Relaxed structures: Tl(0001) on SrMoO4(001) (scheelite structure)

The metal film is strained to fit the substrate, and the learned potential PET-MAD placed it. DFT then relaxed the substrate's upper half and the film's two nearest planes, with the rest of the film rigid.

The strained film alone (60 Tl atoms), relaxed in r2SCAN+rVV10:
60
Lattice="5.3847 10.7693 0 -10.7693 5.3847 0 0 0 33.2993" pbc="T T F"
Tl -5.824 12.415 18.948
Tl -4.771 3.747 18.997
Tl -7.297 5.928 18.952
Tl -3.295 10.234 19.036
Tl -2.239 1.6 19.094
Tl 0.966 2.691 19.065
Tl -1.564 4.843 19.092
Tl 1.718 5.937 19.123
Tl -0.804 8.09 19.06
Tl -6.578 9.168 19.148
Tl -0.087 11.32 19.125
Tl -5.112 15.603 19.104
Tl -4.056 7.006 19.152
Tl 2.432 9.169 19.184
Tl -2.597 13.463 19.243
Tl -0.835 2.9 22.044
Tl -6.556 3.985 22.028
Tl -3.363 5.03 22.037
Tl -9.081 6.103 21.972
Tl -0.139 6.133 22.036
Tl 3.132 7.192 22.032
Tl -5.135 10.433 21.999
Tl 1.318 12.579 21.996
Tl -4.45 13.646 22.039
Tl -5.902 7.198 22.055
Tl -2.645 8.278 22.051
Tl 0.603 9.343 22.067
Tl -8.399 9.352 22.098
Tl 3.849 10.447 22.063
Tl -1.902 11.503 22.071
Tl -2.203 1.664 24.909
Tl 1.028 2.741 24.909
Tl -4.715 3.818 24.909
Tl -1.485 4.895 24.909
Tl -7.228 5.972 24.909
Tl 1.746 5.972 24.909
Tl -3.997 7.049 24.909
Tl -0.767 8.126 24.909
Tl -6.51 9.203 24.909
Tl 2.464 9.203 24.909
Tl -3.28 10.279 24.909
Tl -0.049 11.356 24.909
Tl -5.792 12.433 24.909
Tl -2.562 13.51 24.909
Tl -5.074 15.664 24.909
Tl -0.886 3.1 27.668
Tl -6.63 4.177 27.668
Tl -3.399 5.254 27.668
Tl -9.143 6.331 27.668
Tl -0.168 6.331 27.668
Tl -5.912 7.408 27.668
Tl 3.062 7.408 27.668
Tl -2.681 8.485 27.668
Tl -8.425 9.562 27.668
Tl 0.55 9.562 27.668
Tl -5.194 10.638 27.668
Tl 3.78 10.638 27.668
Tl -1.963 11.715 27.668
Tl 1.267 12.792 27.668
Tl -4.476 13.869 27.668

The substrate's slab alone (20 Mo, 80 O and 20 Sr atoms), relaxed in r2SCAN+rVV10:
120
Lattice="5.3847 10.7693 0 -10.7693 5.3847 0 0 0 33.2993" pbc="T T F"
O -0.823 1.513 5.5
O -4.56 3.875 5.501
O 0.825 3.875 5.501
O -6.207 6.898 5.5
O -0.823 6.898 5.5
O -4.56 9.26 5.501
O 0.825 9.26 5.501
O -6.207 12.282 5.5
O -0.823 12.282 5.5
O -4.56 14.645 5.501
Mo -5.383 2.693 6.497
Mo 0.002 2.693 6.497
Sr -8.075 5.385 6.461
Sr -2.691 5.385 6.461
Mo -5.383 8.078 6.497
Mo 0.002 8.078 6.497
Sr -8.075 10.77 6.461
Sr -2.691 10.77 6.461
Sr 2.694 10.77 6.461
Mo -5.383 13.463 6.497
O -6.678 3.539 7.417
O -1.293 3.539 7.417
O -9.473 7.231 7.415
O -4.088 7.231 7.415
O 1.297 7.231 7.415
O -6.678 8.924 7.417
O -1.293 8.924 7.417
O 4.092 8.924 7.417
O -4.088 12.615 7.415
O 1.297 12.615 7.415
O -1.266 0.786 8.418
O -4.116 4.599 8.419
O 1.269 4.599 8.419
O -6.651 6.171 8.418
O -1.266 6.171 8.418
O -4.116 9.984 8.419
O 1.269 9.984 8.419
O -6.651 11.555 8.418
O -1.266 11.555 8.418
O -4.116 15.368 8.419
Mo 0.001 0 9.388
Sr -2.692 2.692 9.389
Mo -5.384 5.384 9.388
Mo 0.001 5.384 9.388
Sr -8.077 8.077 9.389
Sr -2.692 8.077 9.389
Sr 2.693 8.077 9.389
Mo -5.384 10.769 9.388
Mo 0.001 10.769 9.388
Sr -2.692 13.461 9.389
O -6.14 4.112 10.367
O -0.756 4.112 10.367
O -10.014 6.657 10.367
O -4.629 6.657 10.367
O 0.755 6.657 10.367
O -6.14 9.497 10.367
O -0.756 9.497 10.367
O 4.629 9.497 10.367
O -4.629 12.041 10.367
O 0.756 12.041 10.367
O -1.932 1.25 11.398
O -3.453 4.134 11.397
O 1.931 4.134 11.397
O -7.317 6.635 11.398
O -1.932 6.635 11.398
O -3.453 9.519 11.397
O 1.932 9.519 11.397
O -7.317 12.02 11.398
O -1.932 12.02 11.398
O -3.453 14.904 11.397
Sr -5.384 2.692 12.368
Sr 0.001 2.692 12.368
Mo -8.077 5.384 12.394
Mo -2.692 5.384 12.394
Mo 2.693 5.384 12.394
Sr -5.384 8.076 12.368
Sr 0 8.076 12.368
Mo -2.692 10.769 12.394
Mo 2.693 10.769 12.394
Sr -5.384 13.461 12.368
O -6.808 4.584 13.352
O -1.423 4.584 13.352
O -9.345 6.184 13.353
O -3.96 6.184 13.353
O 1.425 6.184 13.353
O -6.808 9.969 13.352
O -1.423 9.969 13.352
O 3.962 9.969 13.352
O -3.96 11.569 13.353
O 1.425 11.569 13.353
O -1.401 1.836 14.338
O -3.982 3.548 14.336
O 1.403 3.548 14.336
O -6.785 7.221 14.338
O -1.401 7.221 14.338
O -3.981 8.933 14.336
O 1.403 8.933 14.336
O -6.785 12.605 14.338
O -1.401 12.605 14.338
O -3.982 14.317 14.336
Sr 0.001 0 15.301
Mo -2.692 2.693 15.255
Sr -5.384 5.384 15.301
Sr 0.001 5.384 15.301
Mo -8.076 8.077 15.255
Mo -2.692 8.077 15.255
Mo 2.693 8.077 15.255
Sr -5.384 10.769 15.301
Sr 0.001 10.769 15.301
Mo -2.692 13.462 15.255
O -7.248 3.867 16.255
O -1.864 3.867 16.255
O -8.906 6.905 16.255
O -3.521 6.905 16.255
O 1.863 6.905 16.255
O -7.248 9.252 16.255
O -1.864 9.252 16.255
O 3.521 9.252 16.255
O -3.521 12.289 16.255
O 1.863 12.289 16.255

The strained film alone (60 Tl atoms), relaxed in r2SCAN+rVV10:
60
Lattice="5.3847 10.7693 0 -10.7693 5.3847 0 0 0 33.2993" pbc="T T F"
Tl -2.206 1.577 18.255
Tl 1.024 2.654 18.255
Tl -4.719 3.731 18.255
Tl -1.489 4.808 18.255
Tl -7.232 5.885 18.255
Tl 1.742 5.885 18.255
Tl -4.001 6.961 18.255
Tl -0.771 8.038 18.255
Tl -6.514 9.115 18.255
Tl 2.46 9.115 18.255
Tl -3.283 10.192 18.255
Tl -0.053 11.269 18.255
Tl -5.796 12.346 18.255
Tl -2.565 13.423 18.255
Tl -5.078 15.577 18.255
Tl -0.842 2.865 21.174
Tl -6.586 3.942 21.174
Tl -3.355 5.019 21.174
Tl -9.098 6.096 21.174
Tl -0.124 6.096 21.174
Tl -5.868 7.173 21.174
Tl 3.107 7.173 21.174
Tl -2.637 8.25 21.174
Tl -8.38 9.327 21.174
Tl 0.594 9.327 21.174
Tl -5.15 10.404 21.174
Tl 3.825 10.404 21.174
Tl -1.919 11.481 21.174
Tl 1.312 12.557 21.174
Tl -4.432 13.634 21.174
Tl -2.218 1.621 24.007
Tl 1.013 2.698 24.007
Tl -4.73 3.775 24.007
Tl -1.5 4.852 24.007
Tl -7.243 5.929 24.007
Tl 1.731 5.929 24.007
Tl -4.013 7.006 24.007
Tl -0.782 8.083 24.007
Tl -6.525 9.16 24.007
Tl 2.449 9.16 24.007
Tl -3.295 10.237 24.007
Tl -0.064 11.314 24.007
Tl -5.807 12.391 24.007
Tl -2.577 13.468 24.007
Tl -5.09 15.621 24.007
Tl -0.901 3.057 26.766
Tl -6.645 4.134 26.766
Tl -3.414 5.211 26.766
Tl -9.158 6.288 26.766
Tl -0.183 6.288 26.766
Tl -5.927 7.365 26.766
Tl 3.047 7.365 26.766
Tl -2.696 8.442 26.766
Tl -8.44 9.519 26.766
Tl 0.535 9.519 26.766
Tl -5.209 10.596 26.766
Tl 3.765 10.596 26.766
Tl -1.978 11.673 26.766
Tl 1.253 12.75 26.766
Tl -4.491 13.827 26.766
